Relaxed point defects in Ba2TiO4 (Fmm2)

Each is one defect in a periodic cell, named by the atoms that it adds and removes. Nearby atoms may have rearranged, and its site needn't be the most stable one. Unless it was free, the lattice is the bulk crystal's, which may come from another functional.

O in place of one Ti atom (Ba18O37Ti8, charge -3, atomic moments summing to 0.9 μB), loosely relaxed in r2SCAN:
63
Lattice="6.6539 8.525 0 6.6539 -8.525 0 6.6539 0 -8.5412" pbc="T T T"
Ba 15.158 -5.721 -8.519
Ti 13.276 -2.903 -8.515
O 9.165 0.044 -8.52
Ti 13.278 2.902 -8.534
O 13.273 -4.225 -7.147
O 13.301 -1.46 -7.128
O 13.308 1.444 -7.121
O 13.283 4.239 -7.148
O 13.262 -6.936 -6.98
O 6.674 -1.559 -7.004
Ba 4.75 -0.002 -5.89
Ti 13.259 -5.711 -5.665
O 11.261 -5.633 -5.66
O 8.65 -2.875 -5.689
Ba 11.341 -2.84 -5.71
Ba 15.218 -2.846 -5.701
Ba 8.512 0.021 -5.729
O 11.31 0.001 -5.728
O 15.263 -0.003 -5.659
Ba 11.348 2.842 -5.709
Ba 15.225 2.843 -5.701
O 8.658 2.872 -5.683
O 11.285 5.655 -5.695
Ti 13.291 5.696 -5.695
Ti 13.278 0.008 -5.632
O 13.297 -4.254 -4.298
O 6.627 -1.429 -4.278
O 13.274 -1.426 -4.331
O 6.622 1.433 -4.263
O 13.279 1.403 -4.309
O 13.294 4.256 -4.299
O 8.648 -5.66 -2.897
O 11.252 -2.906 -2.926
Ti 13.252 -2.869 -2.867
Ba 4.698 -2.842 -2.856
Ba 8.567 -2.843 -2.855
O 4.646 -0.007 -2.879
Ti 6.623 -0.015 -2.875
O 8.609 0.001 -2.938
Ba 8.566 2.839 -2.853
O 11.285 2.862 -2.894
O 8.654 5.658 -2.889
Ba 15.163 -0.029 -2.817
Ba 4.684 2.825 -2.847
Ti 13.289 2.855 -2.842
Ba 11.393 0.001 -2.678
O 13.233 -1.591 -1.625
O 13.328 1.541 -1.577
O 6.649 -1.424 -1.493
O 6.645 1.421 -1.47
O 6.62 4.222 -1.451
O 6.625 -4.254 -1.444
Ba 4.751 -5.873 -0.004
O 8.606 -2.897 -0.036
O 4.651 -2.831 -0.041
O 1.13 -0.044 -0.019
Ba 4.937 -0.004 -0.008
Ba 8.456 -0.004 -0.006
O 10.876 0.004 -0.017
O 4.656 2.837 -0.02
O 8.608 2.896 -0.024
Ba 8.511 5.731 -0.04
Ba 4.743 5.875 -0.009

Ba in place of one O atom (Ba19O35Ti9, charge +2), loosely relaxed in r2SCAN:
63
Lattice="6.6539 8.525 0 6.6539 -8.525 0 6.6539 0 -8.5412" pbc="T T T"
O 11.322 -2.827 -8.538
O 15.294 -2.826 -8.539
O 8.512 0.126 -8.444
O 18.102 0.125 -8.444
O 13.308 -1.411 -7.153
O 13.308 -4.229 -7.146
O 13.308 1.432 -7.145
O 13.308 4.255 -7.121
O 13.309 7.022 -7.119
Ba 6.65 0.974 -6.692
O 11.45 -5.803 -5.829
O 8.511 2.72 -5.83
O 8.661 -2.906 -5.687
Ba 11.389 -2.801 -5.742
Ba 15.227 -2.802 -5.743
O 11.356 -0.002 -5.713
Ti 13.308 0.017 -5.716
O 15.26 -0.002 -5.713
Ba 11.356 2.844 -5.738
Ba 15.259 2.843 -5.738
O 11.302 5.621 -5.687
Ti 13.308 5.666 -5.724
Ti 13.308 -5.31 -5.57
Ba 8.934 -0.365 -5.329
Ba 11.03 8.163 -5.332
O 6.654 -1.446 -4.271
O 13.308 -1.391 -4.319
O 13.308 1.437 -4.302
O 13.308 4.24 -4.298
O 6.654 1.401 -4.202
O 6.654 4.335 -4.198
O 8.642 -5.701 -2.879
O 11.318 -2.809 -2.89
Ti 13.308 -2.825 -2.876
Ba 11.394 0.038 -2.902
Ba 15.222 0.038 -2.902
O 11.319 2.824 -2.878
Ti 13.308 2.871 -2.938
O 8.643 5.716 -2.891
Ba 4.735 -2.884 -2.814
Ba 8.573 -2.884 -2.815
O 4.649 -0.023 -2.793
Ti 6.654 0.035 -2.821
O 8.66 -0.023 -2.793
Ba 4.728 2.841 -2.825
Ba 8.579 2.842 -2.826
O 6.654 -4.256 -1.454
O 13.307 -1.507 -1.516
O 13.308 1.434 -1.48
O 6.654 -1.413 -1.414
O 6.654 1.404 -1.436
O 6.654 4.253 -1.425
Ti 13.307 -0.132 -0.388
Ba 4.638 -5.547 -0.147
Ba 8.671 -5.545 -0.149
Ti 6.654 -2.756 -0.031
Ba 4.702 0.04 -0.007
Ba 8.606 0.039 -0.006
O 4.665 2.865 -0.04
Ti 6.654 2.858 -0.012
O 8.643 2.864 -0.04
Ba 4.729 5.656 -0.001
Ba 8.578 5.655 -0.002

Ba in place of one O atom (Ba19O35Ti9, charge +4), loosely relaxed in r2SCAN:
63
Lattice="6.6539 8.525 0 6.6539 -8.525 0 6.6539 0 -8.5412" pbc="T T T"
Ti 6.653 0.006 -8.491
O 8.595 0.017 -8.53
Ba 11.385 0.04 -8.495
Ti 13.304 2.924 -8.465
Ba 15.26 5.706 -8.539
Ba 15.351 0.263 -7.881
O 13.268 -7.108 -7.181
O 13.407 -4.22 -7.181
O 13.35 -1.392 -7.168
O 13.285 4.287 -7.16
O 13.265 1.478 -7.094
O 13.28 7.136 -7.147
Ba 4.74 0.026 -5.758
Ba 8.569 0.024 -5.845
O 11.362 -5.687 -5.735
Ti 13.313 -5.581 -5.746
Ti 6.644 -2.834 -5.663
O 8.599 -2.831 -5.714
Ba 11.381 -2.823 -5.738
Ba 15.244 -2.808 -5.664
O 11.312 -0.015 -5.684
O 8.599 2.814 -5.711
Ba 15.211 2.847 -5.674
Ba 11.337 2.859 -5.701
O 11.371 5.772 -5.664
Ti 13.223 0.009 -5.612
O 15.273 0.029 -5.517
O 13.26 4.234 -4.354
O 13.278 -4.269 -4.318
O 13.298 -1.436 -4.32
O 6.699 1.348 -4.264
O 13.253 1.412 -4.305
O 6.792 -1.371 -4.192
Ba 8.693 -3.513 -3.087
O 8.62 -5.886 -2.904
Ba 4.697 -2.922 -2.869
O 11.265 -2.743 -2.861
Ba 11.69 0.012 -2.871
O 4.473 0.087 -2.932
Ti 6.23 0.052 -2.941
O 11.309 2.793 -2.861
Ba 4.758 2.888 -2.869
Ba 8.549 2.958 -2.864
O 8.587 5.636 -2.891
Ba 15.224 -0.023 -2.833
Ti 13.222 2.789 -2.786
Ti 6.653 5.682 -2.8
Ba 8.863 -0.735 -2.098
O 6.856 1.21 -1.563
O 6.684 -4.308 -1.495
O 6.529 -1.409 -1.549
O 6.63 4.251 -1.476
O 13.308 1.427 -1.445
O 6.685 7.061 -1.442
O 8.658 -2.524 -0.352
O 4.751 -2.814 -0.054
O 11.263 -0.014 -0.148
O 4.732 2.788 -0.11
Ba 8.594 -5.712 -0.019
Ba 4.727 -5.632 -0.008
Ti 6.655 -2.728 -0.05
O 8.597 2.849 -0.022
Ba 4.716 5.712 -0.011

Ba in place of one O atom (Ba19O35Ti9, charge +3, atomic moments summing to 0.9 μB), loosely relaxed in r2SCAN:
63
Lattice="6.6539 8.525 0 6.6539 -8.525 0 6.6539 0 -8.5412" pbc="T T T"
O 11.332 -2.839 -8.538
O 15.284 -2.839 -8.539
O 8.494 0.117 -8.42
O 18.121 0.116 -8.419
O 13.308 -1.419 -7.157
O 13.308 -4.286 -7.145
O 13.308 1.432 -7.145
O 13.308 4.249 -7.123
O 13.308 7.017 -7.142
Ba 6.652 0.916 -6.628
O 11.466 -5.826 -5.82
Ba 11.386 -2.803 -5.76
Ba 15.23 -2.803 -5.761
O 8.496 2.698 -5.82
O 8.653 -2.903 -5.694
O 11.369 0 -5.717
Ti 13.308 0.022 -5.715
O 15.246 0 -5.718
Ba 11.352 2.847 -5.737
Ba 15.264 2.846 -5.738
O 11.309 5.622 -5.694
Ti 13.308 5.681 -5.734
Ti 13.308 -5.306 -5.564
Ba 8.969 -0.365 -5.32
Ba 10.993 8.16 -5.321
O 6.654 -1.41 -4.311
O 13.308 -1.39 -4.324
O 13.308 1.438 -4.295
O 13.308 4.251 -4.288
O 13.308 -4.173 -4.226
O 6.654 1.422 -4.195
O 8.631 -5.703 -2.868
O 11.33 -2.802 -2.903
Ti 13.308 -2.822 -2.882
Ba 11.39 0.053 -2.898
Ba 15.226 0.053 -2.898
O 11.331 2.822 -2.867
Ti 13.308 2.897 -2.941
O 8.632 5.723 -2.904
Ba 4.731 -2.879 -2.817
Ba 8.577 -2.879 -2.818
O 4.656 -0.019 -2.792
Ti 6.654 0.048 -2.828
O 8.652 -0.019 -2.792
Ba 4.716 2.844 -2.821
Ba 8.592 2.845 -2.821
O 6.654 -4.256 -1.455
O 13.308 -1.483 -1.537
O 6.654 -7.091 -1.423
O 6.654 -1.425 -1.427
O 6.654 1.405 -1.431
O 6.654 4.265 -1.442
Ti 13.307 -0.14 -0.396
Ba 4.64 -5.558 -0.133
Ba 8.669 -5.557 -0.134
Ti 6.654 -2.749 -0.053
Ba 4.7 0.038 -0.008
Ba 8.608 0.038 -0.008
O 4.673 2.866 -0.043
Ti 6.654 2.861 -0.007
O 8.635 2.866 -0.044
Ba 4.717 5.651 -0.006
Ba 8.59 5.651 -0.007

Ti in place of one O atom (Ba18O35Ti10, charge +2), loosely relaxed in r2SCAN:
63
Lattice="6.6539 8.525 0 6.6539 -8.525 0 6.6539 0 -8.5412" pbc="T T T"
Ba 11.393 -5.68 -8.538
Ti 13.228 -2.824 -8.527
O 17.995 0.038 -8.479
O 8.61 0.056 -8.486
O 15.272 2.9 -8.533
Ba 11.286 0.114 -8.419
Ba 15.262 0.155 -8.384
O 13.452 -4.181 -7.193
O 13.366 -1.448 -7.13
O 6.677 1.479 -7.091
O 13.275 1.469 -7.112
O 13.282 4.322 -7.123
O 6.67 -1.38 -7.034
O 8.659 -2.863 -5.77
Ba 15.233 2.741 -5.796
Ti 13.333 5.616 -5.766
O 11.381 -5.61 -5.699
Ba 11.452 -2.829 -5.746
Ba 15.277 -2.804 -5.653
Ba 4.742 0.013 -5.715
Ba 8.58 -0.017 -5.69
O 11.332 -0.036 -5.707
Ti 13.29 0 -5.657
O 15.282 0.016 -5.706
Ti 6.72 2.835 -5.731
Ba 11.361 2.846 -5.704
O 8.66 2.888 -5.7
O 11.396 5.756 -5.613
O 13.333 -1.407 -4.275
O 13.257 1.391 -4.277
O 6.732 1.469 -4.274
O 13.352 4.181 -4.332
O 6.71 4.302 -4.272
O 6.919 -1.514 -3.977
Ba 9.051 -3.592 -3.322
O 8.652 -5.899 -2.865
Ba 4.714 -2.844 -2.879
O 11.426 -2.828 -2.854
O 4.547 0.018 -2.94
O 11.328 2.824 -2.866
Ti 13.241 2.812 -2.864
Ba 4.809 2.855 -2.877
Ti 6.697 5.654 -2.874
O 8.669 5.671 -2.866
Ba 11.406 -0.047 -2.823
Ba 15.223 -0.01 -2.842
Ti 6.405 0.288 -2.781
Ba 8.631 2.921 -2.832
Ti 7.787 -1.609 -2.296
O 6.682 -4.223 -1.527
O 6.622 -7.081 -1.399
O 6.643 1.572 -1.431
O 6.679 4.33 -1.412
O 6.66 7.142 -1.364
O 6.345 -1.158 -1.26
O 8.599 -2.473 -0.683
Ba 8.577 -5.687 -0.055
Ba 4.685 5.754 -0.059
O 4.708 -2.882 -0.012
Ti 13.31 -0.004 -0.014
O 4.667 2.917 -0.026
Ti 6.63 2.909 -0.005
Ba 8.612 5.719 -0.011

Ti in place of one O atom (Ba18O35Ti10, charge +4, atomic moments summing to 1.5 μB), loosely relaxed in r2SCAN:
63
Lattice="6.6539 8.525 0 6.6539 -8.525 0 6.6539 0 -8.5412" pbc="T T T"
O 11.275 -2.842 -8.529
Ti 6.656 0.004 -8.516
O 8.591 0.096 -8.53
Ba 11.258 0.125 -8.412
Ba 15.278 0.136 -8.385
Ti 13.09 -2.782 -8.309
O 13.27 1.467 -7.153
O 13.235 4.293 -7.208
O 13.293 -7.056 -7.109
O 13.333 -4.249 -7.119
O 6.625 -1.336 -7.098
O 13.282 -1.422 -7.006
O 8.602 -2.783 -5.932
Ti 13.29 5.531 -5.878
Ba 4.702 0.05 -5.778
Ba 15.237 2.717 -5.846
Ti 13.344 -5.664 -5.73
Ba 11.467 -2.813 -5.702
Ba 15.292 -2.804 -5.676
Ba 8.568 -0.01 -5.749
O 11.317 0.018 -5.661
O 15.259 0.037 -5.726
O 8.624 2.845 -5.706
Ba 11.33 2.825 -5.727
O 11.359 -5.651 -5.635
Ti 13.277 -0.005 -5.635
O 11.415 5.825 -5.634
O 13.368 4.269 -4.426
O 13.339 -1.36 -4.258
O 13.281 1.447 -4.277
O 6.707 4.274 -4.289
O 6.753 1.328 -4.234
Ba 9.123 -3.412 -3.655
O 7.174 -1.458 -3.611
O 8.635 -5.738 -2.894
Ba 4.673 -2.886 -2.945
O 11.439 -2.804 -2.887
O 4.634 -0.019 -2.935
Ti 13.305 2.785 -2.928
Ba 4.793 2.864 -2.866
O 11.373 2.94 -2.873
Ba 8.627 2.951 -2.874
Ti 6.709 5.686 -2.855
O 8.668 5.692 -2.908
Ba 11.416 -0.024 -2.805
Ba 15.24 0.028 -2.829
Ti 6.419 0.117 -2.83
Ti 7.687 -2.302 -1.794
O 6.781 -3.98 -1.585
O 6.638 -6.977 -1.454
O 6.73 1.474 -1.501
O 6.683 4.304 -1.462
O 13.327 -1.368 -1.423
O 6.5 -1.094 -1.135
O 8.629 -2.631 -0.189
Ba 8.568 -5.622 -0.065
Ti 6.64 2.835 -0.066
O 4.692 2.859 -0.096
Ba 4.692 5.748 -0.111
Ba 8.602 5.713 -0.068
Ba 4.719 -5.676 -0.039
O 11.332 0.083 -0.029
O 8.61 2.87 -0.021

Ti in place of one O atom (Ba18O35Ti10, charge +6), loosely relaxed in r2SCAN:
63
Lattice="6.6539 8.525 0 6.6539 -8.525 0 6.6539 0 -8.5412" pbc="T T T"
O 11.21 -2.904 -8.492
Ti 6.681 0.007 -8.494
Ba 11.293 0.061 -8.496
Ti 13.254 3.036 -8.384
Ba 15.766 0.806 -7.852
O 13.547 -1.286 -7.572
O 13.324 -7.111 -7.164
O 6.656 -1.372 -7.165
O 13.343 1.522 -7.213
O 13.318 -4.211 -7.136
O 13.198 4.341 -7.124
O 11.348 -5.762 -5.773
Ba 8.627 0.021 -5.848
O 11.369 -0.005 -5.825
O 8.588 2.85 -5.758
Ti 13.323 -5.636 -5.67
O 8.566 -2.808 -5.744
Ba 15.218 -2.77 -5.719
Ba 4.784 0.008 -5.689
Ba 11.293 2.856 -5.683
Ti 13.256 5.686 -5.707
O 11.33 5.811 -5.699
Ba 11.321 -2.819 -5.648
O 15.245 0.049 -5.583
Ti 13.272 0.086 -5.576
Ba 15.21 2.993 -5.553
O 13.256 -1.393 -4.418
O 13.27 -4.291 -4.347
O 6.741 -1.341 -4.295
O 13.228 1.444 -4.299
O 13.235 4.328 -4.336
O 6.77 1.42 -4.165
Ba 8.614 -3.04 -3.054
Ti 6.558 -0.045 -3.049
Ba 11.238 5.578 -2.984
O 8.568 5.692 -2.972
O 8.553 -5.637 -2.895
O 11.307 -2.805 -2.942
O 11.309 2.846 -2.878
Ba 4.666 2.929 -2.905
Ba 8.598 2.948 -2.853
Ti 13.284 -2.834 -2.823
Ba 11.335 -0.048 -2.79
Ba 15.248 -0.016 -2.845
Ti 13.237 2.747 -2.831
O 4.792 0.141 -2.731
O 8.177 0.235 -1.887
O 6.449 -1.689 -1.616
O 13.306 -1.43 -1.505
O 13.299 1.428 -1.501
O 6.599 4.25 -1.518
O 6.57 -4.328 -1.386
Ti 7.809 -1.145 -0.638
O 8.76 -2.624 -0.394
O 4.765 2.727 -0.2
O 11.383 0.001 -0.073
O 8.519 3.011 -0.123
Ba 4.726 5.782 -0.067
Ba 4.76 -5.754 -0.043
Ba 8.623 -5.714 -0.047
Ti 6.309 -3.129 -0.017
O 1.985 0.043 -0.037
Ba 8.552 5.733 -0.034

Ti in place of one O atom (Ba18O35Ti10, charge -2), relaxed in r2SCAN:
63
Lattice="6.6539 8.525 0 6.6539 -8.525 0 6.6539 0 -8.5412" pbc="T T T"
Ba 15.223 -5.657 -8.522
O 11.269 -2.868 -8.538
O 15.272 -2.867 -8.54
Ti 6.65 -0.006 -8.49
O 8.65 0.01 -8.539
Ba 15.263 -0.009 -8.464
O 18.026 0.001 -8.533
Ba 15.224 5.663 -8.528
O 13.289 -7.11 -7.142
O 13.254 -4.263 -7.143
O 13.297 -1.432 -7.141
O 13.299 1.435 -7.145
O 13.269 4.265 -7.131
O 13.303 7.111 -7.15
Ba 8.611 0.001 -5.797
O 11.376 0.009 -5.765
O 15.306 0.005 -5.753
O 11.266 -5.658 -5.744
Ti 13.275 -5.679 -5.68
O 8.619 -2.857 -5.742
Ba 15.224 -2.862 -5.729
Ba 11.348 -2.829 -5.691
Ba 4.706 -0.005 -5.694
Ti 13.309 -0.003 -5.71
Ba 11.351 2.832 -5.697
O 8.614 2.866 -5.739
Ba 15.222 2.86 -5.715
O 11.269 5.673 -5.742
Ti 13.287 5.67 -5.68
O 13.29 -4.27 -4.298
O 6.593 -1.462 -4.326
O 13.352 -1.433 -4.328
O 13.349 1.432 -4.317
O 6.568 1.465 -4.34
O 13.296 4.27 -4.307
O 8.652 -5.649 -2.875
Ba 8.611 -2.931 -2.854
O 11.374 -2.879 -2.868
Ba 4.71 -2.829 -2.859
O 4.523 0.003 -2.865
Ti 6.557 -0.001 -2.86
Ti 8.783 -0.002 -2.871
Ba 11.653 -0.001 -2.852
Ba 15.223 -0.002 -2.855
Ba 4.709 2.832 -2.856
Ba 8.613 2.933 -2.857
O 11.376 2.891 -2.88
O 8.649 5.653 -2.882
Ti 6.654 -5.656 -2.826
Ti 6.65 5.651 -2.826
O 6.699 -7.068 -1.436
O 6.646 -4.271 -1.444
O 6.567 -1.471 -1.398
O 6.597 1.462 -1.395
O 6.651 4.273 -1.449
O 6.698 7.065 -1.42
Ba 4.694 -5.689 -0.018
Ti 6.624 -2.819 -0.007
Ba 4.71 0.003 -0.022
Ti 6.635 2.817 -0.003
O 4.616 2.873 -0.009
O 8.62 2.872 0.001
Ba 4.694 5.687 -0.011

Ti in place of one O atom (Ba18O35Ti10, charge +3, atomic moments summing to 0.7 μB), loosely relaxed in r2SCAN:
63
Lattice="6.6539 8.525 0 6.6539 -8.525 0 6.6539 0 -8.5412" pbc="T T T"
O 11.363 -2.882 -8.537
Ti 13.21 -2.835 -8.503
O 17.995 0.041 -8.479
O 8.606 0.055 -8.481
Ba 11.296 0.098 -8.427
Ba 15.263 0.169 -8.358
O 13.446 -4.199 -7.192
O 13.322 -7.038 -7.082
O 13.365 -1.465 -7.144
O 13.265 1.474 -7.131
O 13.27 4.317 -7.137
O 6.667 -1.385 -7.03
O 8.647 -2.87 -5.784
Ba 15.23 2.732 -5.799
Ti 6.712 2.839 -5.75
Ti 13.332 5.612 -5.794
O 11.388 -5.605 -5.675
Ba 11.443 -2.822 -5.737
Ba 4.732 0.017 -5.737
Ba 8.59 -0.02 -5.715
O 11.336 -0.038 -5.714
O 15.273 0.017 -5.717
Ba 11.347 2.847 -5.698
O 8.644 2.882 -5.689
Ba 15.283 -2.803 -5.646
Ti 13.284 0.01 -5.627
O 11.414 5.778 -5.593
O 13.333 -1.406 -4.28
O 6.733 1.444 -4.268
O 13.254 1.383 -4.288
O 13.342 4.185 -4.331
O 6.706 4.307 -4.266
O 7.019 -1.459 -3.908
Ba 9.025 -3.591 -3.361
O 8.634 -5.895 -2.871
Ba 4.735 -2.84 -2.885
O 11.418 -2.82 -2.857
O 4.565 0.027 -2.941
O 11.33 2.822 -2.864
Ti 13.238 2.831 -2.851
Ba 4.791 2.886 -2.867
Ti 6.698 5.653 -2.877
O 8.664 5.679 -2.86
Ba 11.409 -0.043 -2.818
Ba 15.226 -0.008 -2.841
Ti 6.39 0.294 -2.817
Ba 8.63 2.933 -2.836
Ti 7.878 -1.582 -2.221
O 6.678 -4.232 -1.51
O 6.626 1.544 -1.451
O 13.273 1.437 -1.398
O 6.67 4.318 -1.418
O 6.659 7.141 -1.371
O 6.354 -1.208 -1.292
O 8.622 -2.487 -0.657
Ba 8.585 -5.693 -0.06
Ba 4.681 5.76 -0.068
Ba 4.727 -5.686 -0.002
Ti 13.311 -0.002 -0.032
O 4.671 2.912 -0.038
Ti 6.618 2.907 -0.002
O 8.599 2.888 0.001
Ba 8.613 5.717 -0.023

Ti in place of one O atom (Ba18O35Ti10, charge +5, atomic moments summing to 0.9 μB), loosely relaxed in r2SCAN:
63
Lattice="6.6539 8.525 0 6.6539 -8.525 0 6.6539 0 -8.5412" pbc="T T T"
O 11.174 -2.881 -8.479
Ba 11.239 0.115 -8.442
Ba 15.246 0.12 -8.413
Ti 12.963 -2.799 -8.309
O 13.251 1.464 -7.182
O 13.217 4.254 -7.191
O 13.27 -7.044 -7.121
O 13.326 -4.236 -7.126
O 6.599 -1.332 -7.113
O 13.264 -1.427 -7.045
O 8.54 -2.724 -5.913
Ba 15.225 2.707 -5.853
Ti 13.265 5.529 -5.904
Ti 13.328 -5.671 -5.753
Ba 8.584 0.015 -5.78
O 15.236 0.047 -5.766
Ba 4.67 0.061 -5.791
Ba 11.463 -2.796 -5.687
Ba 15.273 -2.8 -5.687
O 11.317 0.031 -5.688
Ba 11.321 2.823 -5.72
O 8.608 2.87 -5.71
O 11.348 -5.627 -5.628
Ti 13.265 -0.006 -5.641
O 11.41 5.855 -5.619
O 6.708 -4.109 -4.344
O 13.326 -1.346 -4.276
O 6.76 1.306 -4.253
O 13.269 1.471 -4.304
O 6.682 4.281 -4.28
Ba 9.166 -3.453 -3.692
O 8.04 -1.036 -3.135
O 4.752 -0.13 -3.031
O 8.608 -5.747 -2.892
Ba 4.617 -2.882 -2.924
O 11.419 -2.779 -2.868
Ba 15.251 0.013 -2.852
Ba 4.793 2.823 -2.872
Ti 13.282 2.756 -2.918
O 11.353 2.93 -2.894
Ba 8.61 2.959 -2.885
Ti 6.695 5.665 -2.861
O 8.649 5.696 -2.914
Ba 11.367 -0.038 -2.827
Ti 6.534 0.146 -2.797
Ti 7.691 -2.415 -1.714
O 6.613 -6.988 -1.473
O 6.725 -4.022 -1.507
O 6.74 1.427 -1.497
O 6.67 4.291 -1.473
O 13.32 -1.365 -1.436
O 6.387 -1.243 -1.186
O 8.761 -2.591 -0.291
Ba 8.561 -5.657 -0.059
O 11.306 0.073 -0.067
O 4.687 2.841 -0.126
Ba 4.732 5.732 -0.112
Ba 8.558 5.713 -0.066
Ba 4.683 -5.709 -0.042
Ti 13.286 -0.009 -0.004
O 1.915 0.101 -0.019
Ti 6.622 2.833 -0.036
O 8.582 2.857 -0.039

Ti in place of one Ba atom (Ba17O36Ti10, charge +2), loosely relaxed in r2SCAN:
63
Lattice="6.6539 8.525 0 6.6539 -8.525 0 6.6539 0 -8.5412" pbc="T T T"
Ba 11.395 -5.67 -8.532
Ba 15.219 -5.714 -8.499
Ti 13.254 -2.793 -8.518
Ti 6.65 0.027 -8.487
Ba 11.383 5.748 -8.537
Ba 15.304 5.821 -8.534
O 11.233 2.14 -8.421
Ti 11.933 0.529 -7.966
O 13.236 -1.257 -7.272
O 13.393 1.371 -7.179
O 13.244 4.162 -7.22
O 13.281 7.105 -7.164
O 13.275 -7.106 -7.149
O 13.3 -4.187 -7.142
O 11.206 0.15 -6.361
O 8.602 -2.868 -5.779
Ba 11.347 -2.835 -5.758
O 11.31 -5.647 -5.717
Ba 15.254 -2.908 -5.723
Ba 4.746 0.01 -5.69
Ba 8.551 0.036 -5.722
O 15.333 -0.036 -5.689
O 8.616 2.866 -5.719
O 11.334 5.661 -5.746
Ti 6.641 -2.798 -5.618
Ti 13.528 -0.035 -5.605
Ti 6.618 2.866 -5.619
Ba 11.359 2.914 -5.636
Ba 15.256 2.913 -5.644
O 13.232 -1.422 -4.381
O 13.259 1.339 -4.383
O 13.283 -4.272 -4.296
O 6.656 -1.446 -4.318
O 6.642 1.471 -4.293
O 13.307 4.268 -4.316
O 4.714 -0.001 -2.95
O 8.606 -5.721 -2.912
O 11.33 -2.859 -2.891
O 8.623 0.019 -2.887
Ba 8.6 2.82 -2.914
O 11.337 2.832 -2.908
O 8.568 5.661 -2.89
Ti 6.645 -5.636 -2.772
Ba 4.687 -2.813 -2.818
Ba 8.595 -2.837 -2.849
Ti 13.278 -2.827 -2.841
Ba 11.385 0.016 -2.805
Ba 4.693 2.778 -2.847
Ti 6.605 -0.025 -2.738
Ba 15.312 0.02 -2.714
O 6.661 -4.285 -1.464
O 6.655 -1.454 -1.503
O 13.292 -1.47 -1.491
O 13.289 1.429 -1.478
O 6.568 4.179 -1.441
O 6.629 1.314 -1.322
O 4.699 -2.895 -0.051
Ba 8.669 -0.079 -0.091
O 11.315 -0.025 -0.079
Ti 6.856 2.931 -0.052
O 8.626 -2.823 -0.019
O 1.888 -0.002 -0.041
O 8.665 2.866 -0.046

Ti in place of one Ba atom (Ba17O36Ti10, charge +1, atomic moments summing to 0.9 μB), loosely relaxed in r2SCAN:
63
Lattice="6.6539 8.525 0 6.6539 -8.525 0 6.6539 0 -8.5412" pbc="T T T"
Ba 11.392 -5.679 -8.54
Ba 15.227 -5.684 -8.516
Ti 6.668 0.028 -8.527
Ba 11.371 5.731 -8.538
O 11.283 2.294 -8.446
Ti 11.79 0.519 -7.963
O 13.235 -1.311 -7.268
O 13.413 1.379 -7.165
O 13.263 4.193 -7.209
O 13.292 7.092 -7.157
O 13.289 -7.105 -7.144
O 13.297 -4.235 -7.113
O 11.262 0.112 -6.19
O 8.614 -2.88 -5.769
Ba 11.36 -2.809 -5.76
O 11.313 -5.667 -5.698
Ti 13.278 -5.642 -5.666
Ba 15.238 -2.878 -5.741
Ti 6.648 -2.783 -5.652
Ba 4.741 0.02 -5.709
Ba 8.564 0.043 -5.72
O 15.311 -0.041 -5.714
O 8.624 2.864 -5.701
Ba 15.256 2.899 -5.663
O 11.333 5.661 -5.739
Ti 13.474 0.006 -5.627
Ba 11.381 2.905 -5.649
O 13.227 -1.419 -4.372
O 13.284 1.353 -4.351
O 13.282 -4.262 -4.283
O 6.662 -1.457 -4.338
O 6.649 1.446 -4.282
O 13.315 4.249 -4.306
O 4.707 -0.019 -2.982
O 8.62 -5.725 -2.904
Ba 8.592 -2.827 -2.852
O 11.323 -2.84 -2.868
O 8.63 -0.002 -2.885
Ba 8.588 2.819 -2.897
O 11.339 2.819 -2.891
O 8.573 5.665 -2.886
Ti 6.654 -5.628 -2.799
Ba 4.703 -2.805 -2.832
Ti 13.274 -2.842 -2.849
Ti 6.602 0.015 -2.769
Ba 11.38 0.021 -2.825
Ba 4.703 2.79 -2.831
Ba 15.294 0.011 -2.749
O 6.664 -4.299 -1.477
O 6.671 -1.484 -1.516
O 13.294 -1.45 -1.474
O 13.299 1.411 -1.457
O 6.638 1.32 -1.383
O 6.563 4.188 -1.433
O 4.696 -2.961 -0.052
Ba 8.628 -0.044 -0.07
O 11.329 -0.031 -0.058
O 8.622 -2.838 -0.012
Ti 6.591 -2.746 -0.011
O 1.93 0.002 -0.02
O 8.646 2.845 -0.046
Ti 6.799 2.903 -0.01
Ba 8.634 5.787 -0.01
